Relaxed surfaces of CsMgBe3F9 (P-6c2)

Miller indices refer to the conventional cell with roughly a = 6.8 Å, c = 9.7 Å. A slab's termination, or an adsorbate's site, needn't be the most stable one. Unless it was free, the lattice is the bulk crystal's, which may come from another functional.

A (10-11) slab (18 Be, 6 Cs, 54 F and 6 Mg atoms), relaxed in r2SCAN with the first 34 atoms held:
84
Lattice="6.7715 0 0 3.3858 11.3064 0 0 0 30.9627" pbc="T T F"
F 2.343 3.689 12.745
Cs 6.772 6.237 13.204
F 4.795 3.359 13.288
F 4.988 10.464 13.322
F 2.703 7.486 13.378
F 0.919 1.751 13.512
Mg 6.772 0.077 14.039
Be 1.762 2.918 14.015
F 5.169 1.137 14.523
Be 4.596 2.547 14.627
Be 2.972 8.138 14.73
F 9.474 9.638 14.684
F 3.019 2.423 14.832
F 7.691 3.904 14.818
F 4.428 7.821 15.252
Cs 6.772 10.369 15.711
F 5.169 3.29 15.829
F 8.748 7.492 15.795
F 0.683 0.312 15.885
F 5.852 5.883 16.019
Mg 6.772 4.209 16.546
Be 5.009 7.051 16.522
F 1.602 5.27 17.03
Be 2.176 6.679 17.134
Be 0.414 0.964 17.237
F 7.455 2.464 17.191
F 3.752 6.555 17.339
F 5.852 8.036 17.325
F 5.729 0.647 17.759
Cs 3.386 3.195 18.218
F 1.409 0.318 18.302
F 8.374 7.422 18.336
F 6.088 4.444 18.392
F 7.691 10.016 18.526
Cs 8.836 9.152 7.919
F 4.898 2.021 8.358
F 8.061 6.442 8.363
F 6.221 10.292 8.422
F 4.38 4.721 8.523
Mg 3.496 2.995 9.055
F 1.841 4.069 9.256
Be 5.086 5.649 9.397
F 2.582 1.308 9.513
Be 8.065 5.508 9.507
Be 6.314 11.112 9.647
F 4.412 6.889 9.821
F 6.436 5.284 9.945
F 7.777 10.914 10.318
Cs 6.715 1.955 10.49
F 1.891 6.115 10.815
F 5.334 10.55 10.804
F 4.058 3.367 10.888
F 9.14 8.87 10.95
Mg 3.36 7.251 11.498
Be 8.356 10.071 11.514
F 4.94 8.312 12.026
Be 5.535 9.721 12.1
Be 3.795 4.015 12.235
F 4.108 5.512 12.183
F 7.11 9.554 12.344
F 9.238 11 12.344
Mg 6.781 8.322 19.028
Be 8.576 11.15 19.001
F 5.193 9.379 19.552
Be 4.588 10.78 19.62
Be 6.401 5.087 19.72
F 6.125 6.574 19.79
F 9.806 10.626 19.805
F 4.414 0.868 19.867
F 7.809 4.677 20.266
F 1.807 0.229 20.803
F 5.364 4.315 20.788
F 7.42 8.753 20.92
Cs 3.381 7.439 21.08
F 2.466 2.791 21.17
Mg 3.388 1.127 21.455
Be 1.668 4.038 21.602
Be 5.723 3.326 21.854
Be 6.621 9.457 21.975
F 4.842 2.235 22.249
F 7.106 3.458 22.363
F 2.419 5.023 22.371
F 7.154 10.798 22.398
F 5.478 8.838 22.577

A (11-20) slab (24 Be, 8 Cs, 72 F and 8 Mg atoms), relaxed in r2SCAN:
112
Lattice="9.6666 0 0 0 11.7286 0 0 0 31.2233" pbc="T T F"
F 1.127 7.473 8.592
F 3.707 7.473 8.592
F 2.417 5.371 9.095
Be 2.417 6.95 9.089
F 2.417 10.362 9.051
Be 2.417 0.007 9.436
F 1.116 0.682 9.697
F 3.717 0.682 9.697
F 1.162 3.37 9.93
F 3.671 3.37 9.93
Be 2.417 4.242 10.092
Cs 4.992 9.306 10.069
Cs 9.508 9.306 10.069
F 7.25 7.335 10.216
Mg 0.147 2.005 10.728
Mg 4.687 2.005 10.728
F 2.417 7.272 10.817
F 5.999 3.431 11.121
F 8.501 3.431 11.121
F 6.01 0.723 11.314
F 8.49 0.723 11.314
Be 7.25 4.175 11.298
F 2.417 4.852 11.588
Be 7.25 7.15 11.684
F 7.25 5.471 12
Be 2.417 6.384 12.066
Be 7.25 0.507 12.204
F 1.156 1.881 12.328
F 3.677 1.881 12.328
F 5.992 7.711 12.349
F 8.507 7.711 12.349
F 2.417 11.438 12.558
F 7.25 10.78 12.795
Be 2.417 1.222 12.889
F 1.175 6.566 12.977
F 3.658 6.566 12.977
F 1.153 9.354 13.212
F 3.68 9.354 13.212
F 7.25 1.491 13.462
Be 2.417 10.141 13.492
Mg 0.028 7.886 13.883
Mg 4.805 7.886 13.883
Cs 0.126 4.051 14.022
Cs 4.707 4.051 14.022
Be 7.25 10.153 14.245
F 2.417 1.487 14.42
F 5.995 9.343 14.551
F 8.505 9.343 14.551
F 5.976 6.53 14.787
F 8.524 6.53 14.787
F 2.417 10.749 14.982
Be 7.25 1.257 15.073
F 7.25 11.415 15.242
Be 2.417 0.48 15.629
Be 7.25 6.345 15.594
F 1.154 7.747 15.559
F 3.679 7.747 15.559
F 5.987 1.883 15.665
F 8.513 1.883 15.665
F 2.417 5.55 15.981
F 7.25 4.884 16.242
Be 2.417 7.121 16.15
F 1.143 0.666 16.436
F 3.691 0.666 16.436
F 1.162 3.479 16.672
F 3.671 3.479 16.672
F 7.25 7.352 16.803
Be 2.417 4.289 16.978
Cs 4.96 9.915 17.201
Cs 9.54 9.915 17.201
Mg 4.861 2.022 17.34
Mg 9.639 2.022 17.34
Be 7.25 4.277 17.731
F 2.417 7.355 17.761
F 5.986 3.49 18.011
F 8.514 3.49 18.011
F 6.009 0.701 18.247
F 8.491 0.701 18.247
Be 7.25 7.086 18.335
F 2.417 4.916 18.429
F 7.25 5.574 18.665
F 1.159 1.847 18.874
F 3.674 1.847 18.874
F 5.989 7.746 18.895
F 8.511 7.746 18.895
Be 2.417 6.371 19.019
Be 7.25 0.52 19.157
F 2.417 11.336 19.223
Be 2.417 1.285 19.539
F 7.25 10.716 19.636
F 1.177 6.587 19.909
F 3.657 6.587 19.909
Be 2.417 10.04 19.925
F 1.165 9.296 20.103
F 3.668 9.296 20.103
F 7.25 1.408 20.406
Mg 4.98 7.869 20.495
Mg 9.52 7.869 20.495
F 2.417 1.471 21.007
Be 7.25 10.106 21.132
Cs 0.158 3.442 21.154
Cs 4.675 3.442 21.154
F 5.996 9.234 21.294
F 8.504 9.234 21.294
F 5.949 6.546 21.526
F 8.551 6.546 21.526
Be 7.25 5.871 21.787
Be 7.25 1.086 22.134
F 7.25 11.235 22.129
F 7.25 4.498 22.173
F 5.96 1.608 22.632
F 8.54 1.608 22.632

A (10-10) slab (12 Be, 4 Cs, 36 F and 4 Mg atoms), relaxed in r2SCAN with the first 22 atoms held:
56
Lattice="6.7715 0 0 0 9.6666 0 0 0 28.1086" pbc="T T F"
F 6.088 1.158 11.991
F 6.088 3.675 11.991
F 0.683 5.991 11.991
F 0.683 8.509 11.991
Cs 3.386 0 12.49
Cs 3.386 4.833 12.49
Be 6.358 2.417 12.809
Be 0.414 7.25 12.809
F 1.043 2.417 13.419
F 5.729 7.25 13.419
F 5.362 2.417 14.054
F 1.409 7.25 14.054
Be 1.624 2.417 14.904
Be 5.148 7.25 14.904
F 2.466 1.158 15.08
F 2.466 3.675 15.08
F 4.305 5.991 15.08
F 4.305 8.509 15.08
Be 5.562 2.417 15.621
Be 1.21 7.25 15.621
F 0.367 2.417 15.86
F 6.405 7.25 15.86
F 3.427 7.25 8.616
F 5.896 1.146 9.236
F 5.896 3.687 9.236
F 1.185 6.005 9.322
F 1.185 8.495 9.322
Be 5.236 2.417 9.435
Be 2.04 7.25 9.435
F 3.739 2.417 9.804
Be 4.309 7.25 9.931
Be 2.24 2.417 10.096
F 5.132 6.001 10.24
F 5.132 8.499 10.24
F 1.603 1.153 10.363
F 1.603 3.68 10.363
Mg 0.01 4.961 10.505
Mg 0.01 9.539 10.505
F 2.955 7.25 10.814
F 5.01 1.14 16.224
F 5.01 3.693 16.224
F 1.812 5.999 16.242
F 1.812 8.501 16.242
Mg 3.384 0.046 16.445
Mg 3.384 4.787 16.445
F 2.628 1.152 17.798
F 2.628 3.681 17.798
F 4.019 6.013 17.88
F 4.019 8.487 17.88
Be 3.265 7.25 18.249
Be 2.942 2.417 18.729
Cs 6.74 0.311 18.772
Cs 6.74 4.523 18.772
F 2.021 7.25 18.979
F 4.41 2.417 19.128
F 1.832 2.417 19.779

A (30-32) slab (36 Be, 12 Cs, 108 F and 12 Mg atoms), relaxed in r2SCAN with the first 62 atoms held:
168
Lattice="6.7715 0 0 0 31.2818 0 0 0 27.1151" pbc="T T F"
F 5.169 2.674 11.578
F 4.988 18.315 11.578
F 3.019 3.992 11.676
F 0.367 19.633 11.676
F 1.976 9.149 11.814
F 1.409 24.79 11.814
F 4.069 15.571 12.186
F 6.088 31.212 12.186
F 5.852 7.598 12.293
F 4.305 23.239 12.293
F 5.169 5.008 12.522
Be 3.799 14.097 12.472
F 4.988 20.649 12.522
Be 6.358 29.738 12.472
Be 5.009 8.831 12.602
Be 5.148 24.472 12.602
F 2.343 13.868 13.038
F 1.043 29.509 13.038
Cs 3.386 0.816 13.082
F 0.683 2.077 13.054
Mg 0 6.03 13.082
Cs 0 16.457 13.082
F 2.703 17.718 13.054
Mg 3.386 21.671 13.082
F 5.852 9.932 13.237
F 4.305 25.573 13.237
Be 2.176 8.562 13.267
Be 1.21 24.203 13.267
F 1.602 7.154 13.39
F 1.783 22.795 13.39
F 3.752 8.472 13.489
F 6.405 24.113 13.489
F 4.795 13.63 13.627
F 5.362 29.271 13.627
F 0.683 4.411 13.998
F 2.703 20.052 13.998
F 0.919 12.079 14.105
F 2.466 27.72 14.105
Be 0.414 2.937 14.284
F 1.602 9.488 14.334
Be 2.972 18.578 14.284
F 1.783 25.129 14.334
Be 1.762 13.311 14.415
Be 1.624 28.952 14.415
F 5.729 2.708 14.85
Cs 3.386 5.297 14.894
F 6.088 6.557 14.866
Mg 0 10.511 14.894
F 4.428 18.349 14.85
Cs 0 20.938 14.894
F 4.069 22.198 14.866
Mg 3.386 26.151 14.894
F 0.919 14.413 15.049
F 2.466 30.054 15.049
Be 4.596 13.043 15.079
Be 5.562 28.684 15.079
F 5.169 11.635 15.202
F 4.988 27.276 15.202
F 3.019 12.953 15.301
F 0.367 28.594 15.301
F 1.409 2.47 15.439
F 1.976 18.111 15.439
F 4.148 6.058 7.955
F 6.01 21.698 7.955
Cs 5.52 8.63 8.359
Cs 4.638 24.271 8.359
F 0.178 15.505 8.584
F 3.208 31.146 8.584
F 4.853 11.374 8.889
F 4.723 14.106 8.86
F 5.304 27.015 8.889
F 5.435 29.747 8.86
Be 3.742 5.254 9.053
Be 6.415 20.895 9.053
F 2.342 4.893 9.43
F 1.901 13.685 9.434
Be 5.586 15.231 9.383
F 1.044 20.534 9.43
F 1.485 29.326 9.434
Be 4.571 30.871 9.383
F 2.846 8.635 9.46
Mg 3.601 12.63 9.507
F 0.539 24.276 9.46
Mg 6.557 28.271 9.507
Be 1.11 14.976 9.743
Be 2.276 30.617 9.743
F 5.389 0.806 9.755
F 4.768 16.447 9.755
F 4.762 4.707 10.025
F 5.395 20.348 10.025
F 2.62 11.045 10.26
F 0.765 26.686 10.26
F 1.441 0.359 10.502
F 0.937 3.039 10.479
F 1.945 16 10.502
F 2.449 18.68 10.479
Be 2.949 9.569 10.6
F 6.544 14.676 10.647
Be 0.436 25.21 10.6
F 3.613 30.317 10.647
Be 1.703 4.303 10.787
Be 1.683 19.944 10.787
Mg 6.694 1.49 11.102
Cs 6.741 11.766 11.085
Mg 3.463 17.131 11.102
Cs 3.416 27.407 11.085
F 4.419 9.449 11.273
F 4.034 13.154 11.317
F 5.739 25.09 11.273
F 6.123 28.795 11.317
Be 4.588 4.067 11.459
F 0.901 5.386 11.468
Be 5.569 19.708 11.459
F 2.485 21.027 11.468
F 4.229 1.014 15.897
F 6.011 8.892 15.886
F 5.928 16.654 15.897
F 4.146 24.533 15.886
Be 6.331 7.436 16.044
Be 3.827 23.077 16.044
Be 5.191 2.128 16.19
F 5.213 13.93 16.167
Be 4.966 17.768 16.19
F 4.944 29.571 16.167
F 0.939 7.198 16.736
F 0.56 11.057 16.733
F 2.447 22.839 16.736
F 2.826 26.698 16.733
Cs 3.334 9.887 16.809
Mg 6.761 15.07 16.754
Cs 0.051 25.528 16.809
Mg 3.396 30.711 16.754
Be 1.194 1.824 16.862
F 4.463 3.328 16.906
Be 2.192 17.465 16.862
F 5.694 18.969 16.906
F 1.708 0.418 17.006
F 1.677 16.059 17.006
F 6.414 1.782 17.097
F 3.744 17.423 17.097
F 5.255 6.783 17.234
F 4.902 22.424 17.234
Be 6.616 12.124 17.505
Be 3.542 27.765 17.505
F 0.645 13.361 17.671
F 2.741 29.002 17.671
F 2.32 5.445 17.846
F 1.065 21.086 17.846
F 1.847 2.727 17.978
F 1.539 18.368 17.978
Be 1.537 6.757 18.129
Be 1.848 22.398 18.129
Mg 3.284 3.888 18.216
F 5.375 11.844 18.209
Mg 0.102 19.529 18.216
F 4.782 27.484 18.209
Be 5.607 6.004 18.448
F 5.974 15.617 18.386
Be 4.55 21.644 18.448
F 4.184 31.258 18.386
Cs 3.55 14.346 18.58
Cs 6.607 29.987 18.58
F 2.308 7.797 18.79
F 1.078 23.438 18.79
F 4.707 4.985 19.034
F 0.202 6.234 18.966
F 5.45 20.626 19.034
F 3.183 21.875 18.966
